Relaxed structures from a DFT study of the reaction H* + H* → H2(g) (recombinative desorption) at the two atoms of one dimer (Si-H and Si-H) on otherwise clean Si(001)-2×1, with one P atom just under the site

They can include metastable forms and reference structures, such as a clean host or a free molecule. Learned potentials proposed many of the starting structures, and made any amorphous part.

A slab (H34PSi111, net moment 1 μB), relaxed in r2SCAN+rVV10 with the first 64 atoms held:
146
Lattice="15.3748 0 0 0 15.3748 0 0 0 22.5" pbc="T T F"
H 1.922 0.789 6
H 5.766 0.789 6
H 9.609 0.789 6
H 13.453 0.789 6
H 1.922 3.055 6
H 5.766 3.055 6
H 9.609 3.055 6
H 13.453 3.055 6
H 1.922 4.633 6
H 5.766 4.633 6
H 9.609 4.633 6
H 13.453 4.633 6
H 1.922 6.899 6
H 5.766 6.899 6
H 9.609 6.899 6
H 13.453 6.899 6
H 1.922 8.476 6
H 5.766 8.476 6
H 9.609 8.476 6
H 13.453 8.476 6
H 1.922 10.742 6
H 5.766 10.742 6
H 9.609 10.742 6
H 13.453 10.742 6
H 1.922 12.32 6
H 5.766 12.32 6
H 9.609 12.32 6
H 13.453 12.32 6
H 1.922 14.586 6
H 5.766 14.586 6
H 9.609 14.586 6
H 13.453 14.586 6
Si 1.922 1.922 6.968
Si 5.766 1.922 6.968
Si 9.609 1.922 6.968
Si 13.453 1.922 6.968
Si 1.922 5.766 6.968
Si 5.766 5.766 6.968
Si 9.609 5.766 6.968
Si 13.453 5.766 6.968
Si 1.922 9.609 6.968
Si 5.766 9.609 6.968
Si 9.609 9.609 6.968
Si 13.453 9.609 6.968
Si 1.922 13.453 6.968
Si 5.766 13.453 6.968
Si 9.609 13.453 6.968
Si 13.453 13.453 6.968
Si 0 1.922 8.327
Si 3.844 1.922 8.327
Si 7.687 1.922 8.327
Si 11.531 1.922 8.327
Si 0 5.766 8.327
Si 3.844 5.766 8.327
Si 7.687 5.766 8.327
Si 11.531 5.766 8.327
Si 0 9.609 8.327
Si 3.844 9.609 8.327
Si 7.687 9.609 8.327
Si 11.531 9.609 8.327
Si 0 13.453 8.327
Si 3.844 13.453 8.327
Si 7.687 13.453 8.327
Si 11.531 13.453 8.327
Si 3.862 0 9.691
Si 7.633 0.001 9.69
Si 11.543 -0.001 9.69
Si 15.306 0 9.683
Si 3.904 3.846 9.679
Si 7.673 3.841 9.677
Si 11.589 3.847 9.689
Si 15.355 3.844 9.687
Si 3.861 7.684 9.685
Si 7.638 7.689 9.673
Si 11.563 7.686 9.678
Si 15.316 7.687 9.682
Si 3.898 11.534 9.678
Si 7.67 11.532 9.683
Si 11.585 11.529 9.688
Si 15.348 11.531 9.687
Si 1.887 -0.001 10.941
Si 1.954 3.84 10.94
Si 9.624 3.825 10.949
Si 1.896 7.684 10.946
Si 9.592 7.693 10.926
Si 1.945 11.532 10.937
Si 9.582 0.007 10.963
Si 9.628 11.529 10.953
Si 5.743 0.004 11.147
Si 13.421 0.005 11.146
Si 5.799 3.822 11.128
Si 13.479 3.842 11.146
Si 5.756 7.702 11.127
Si 13.434 7.686 11.143
Si 5.786 11.549 11.126
Si 13.471 11.528 11.151
Si 9.668 5.767 12.223
Si 1.918 1.921 12.27
Si 9.593 1.922 12.3
Si 1.953 5.759 12.27
Si 1.917 9.611 12.264
Si 9.639 9.6 12.255
Si 1.917 13.451 12.268
Si 9.609 13.451 12.28
Si 5.787 5.762 12.507
Si 13.442 5.765 12.547
Si 5.739 9.628 12.523
Si 5.771 1.922 12.563
Si 13.433 1.924 12.56
Si 13.436 9.603 12.561
Si 5.767 13.456 12.557
Si 13.445 13.455 12.553
P 7.861 5.737 13.645
Si 7.777 9.563 13.731
Si 0.097 1.817 13.802
Si 7.798 1.897 13.803
Si 3.737 2.033 13.8
Si 11.408 2.071 13.825
Si 3.777 5.652 13.825
Si 11.402 5.678 13.799
Si 0.115 5.864 13.792
Si 0.102 9.502 13.8
Si 3.73 9.731 13.798
Si 11.394 9.652 13.808
Si 3.734 13.348 13.799
Si 11.419 13.364 13.812
Si 0.1 13.559 13.804
Si 7.793 13.574 13.818
Si 2.851 0.004 14.533
Si 10.544 0.033 14.527
Si 0.996 3.839 14.539
Si 2.873 7.689 14.527
Si 0.989 11.532 14.536
Si 8.716 11.552 14.553
Si 8.539 3.879 14.871
Si 8.43 7.612 14.888
Si 10.834 7.655 14.946
Si 8.325 0.044 15.218
Si 0.651 7.681 15.244
Si 10.927 11.513 15.224
Si 0.629 0.001 15.256
Si 3.224 3.836 15.275
Si 10.907 3.896 15.295
Si 3.214 11.539 15.267
H 7.77 7.43 16.211
H 11.247 7.643 16.38

A slab (H34PSi111, net moment 1 μB), relaxed in r2SCAN+rVV10 with the first 64 atoms held:
146
Lattice="15.3748 0 0 0 15.3748 0 0 0 22.5" pbc="T T F"
H 1.922 0.789 6
H 5.766 0.789 6
H 9.609 0.789 6
H 13.453 0.789 6
H 1.922 3.055 6
H 5.766 3.055 6
H 9.609 3.055 6
H 13.453 3.055 6
H 1.922 4.633 6
H 5.766 4.633 6
H 9.609 4.633 6
H 13.453 4.633 6
H 1.922 6.899 6
H 5.766 6.899 6
H 9.609 6.899 6
H 13.453 6.899 6
H 1.922 8.476 6
H 5.766 8.476 6
H 9.609 8.476 6
H 13.453 8.476 6
H 1.922 10.742 6
H 5.766 10.742 6
H 9.609 10.742 6
H 13.453 10.742 6
H 1.922 12.32 6
H 5.766 12.32 6
H 9.609 12.32 6
H 13.453 12.32 6
H 1.922 14.586 6
H 5.766 14.586 6
H 9.609 14.586 6
H 13.453 14.586 6
Si 1.922 1.922 6.968
Si 5.766 1.922 6.968
Si 9.609 1.922 6.968
Si 13.453 1.922 6.968
Si 1.922 5.766 6.968
Si 5.766 5.766 6.968
Si 9.609 5.766 6.968
Si 13.453 5.766 6.968
Si 1.922 9.609 6.968
Si 5.766 9.609 6.968
Si 9.609 9.609 6.968
Si 13.453 9.609 6.968
Si 1.922 13.453 6.968
Si 5.766 13.453 6.968
Si 9.609 13.453 6.968
Si 13.453 13.453 6.968
Si 0 1.922 8.327
Si 3.844 1.922 8.327
Si 7.687 1.922 8.327
Si 11.531 1.922 8.327
Si 0 5.766 8.327
Si 3.844 5.766 8.327
Si 7.687 5.766 8.327
Si 11.531 5.766 8.327
Si 0 9.609 8.327
Si 3.844 9.609 8.327
Si 7.687 9.609 8.327
Si 11.531 9.609 8.327
Si 0 13.453 8.327
Si 3.844 13.453 8.327
Si 7.687 13.453 8.327
Si 11.531 13.453 8.327
Si 3.908 -0.001 9.681
Si 11.583 0 9.691
Si 15.351 0 9.69
Si 3.869 3.847 9.689
Si 7.64 3.843 9.682
Si 11.552 3.845 9.687
Si 15.32 3.843 9.681
Si 3.901 7.686 9.677
Si 7.66 7.69 9.667
Si 11.584 7.683 9.683
Si 15.356 7.686 9.686
Si 3.861 11.533 9.685
Si 7.63 11.53 9.686
Si 11.546 11.531 9.685
Si 15.311 11.532 9.68
Si 7.675 15.373 9.689
Si 1.952 0.002 10.938
Si 1.9 3.845 10.944
Si 1.953 7.689 10.941
Si 9.613 7.687 10.927
Si 1.89 11.535 10.939
Si 9.633 0 10.965
Si 9.588 3.82 10.956
Si 9.585 11.526 10.952
Si 5.794 0.001 11.138
Si 5.758 3.828 11.14
Si 13.435 3.832 11.135
Si 5.792 7.707 11.125
Si 13.473 7.683 11.138
Si 5.738 11.542 11.139
Si 13.425 11.535 11.137
Si 13.472 0.004 11.153
Si 9.628 5.762 12.232
Si 1.924 1.922 12.269
Si 9.626 1.911 12.303
Si 1.957 5.769 12.271
Si 1.917 9.613 12.263
Si 9.574 9.596 12.251
Si 9.599 13.445 12.284
Si 1.917 13.456 12.267
Si 5.798 5.777 12.514
Si 13.463 5.755 12.533
Si 5.757 9.621 12.54
Si 13.457 9.609 12.537
Si 5.777 1.911 12.556
Si 13.437 1.927 12.568
Si 5.767 13.459 12.556
Si 13.444 13.451 12.556
P 7.847 5.723 13.673
Si 3.744 1.81 13.797
Si 11.407 1.875 13.824
Si 0.106 2.03 13.8
Si 7.794 2.069 13.809
Si 0.123 5.655 13.799
Si 11.415 5.744 13.766
Si 3.782 5.873 13.823
Si 3.733 9.508 13.793
Si 11.409 9.568 13.755
Si 0.106 9.716 13.803
Si 7.79 9.66 13.769
Si 0.102 13.346 13.803
Si 7.79 13.366 13.817
Si 3.735 13.567 13.8
Si 11.419 13.567 13.818
Si 0.987 0.001 14.537
Si 8.677 0.04 14.545
Si 2.876 3.841 14.538
Si 0.998 7.686 14.531
Si 2.85 11.537 14.531
Si 10.488 11.561 14.536
Si 10.645 3.838 14.864
Si 8.336 7.639 14.868
Si 10.741 7.654 14.967
Si 10.896 0.023 15.226
Si 8.253 3.962 15.229
Si 8.277 11.499 15.229
Si 3.212 0.002 15.262
Si 0.648 3.843 15.257
Si 3.225 7.698 15.261
Si 0.627 11.532 15.261
H 7.73 7.429 16.213
H 11.207 7.669 16.382
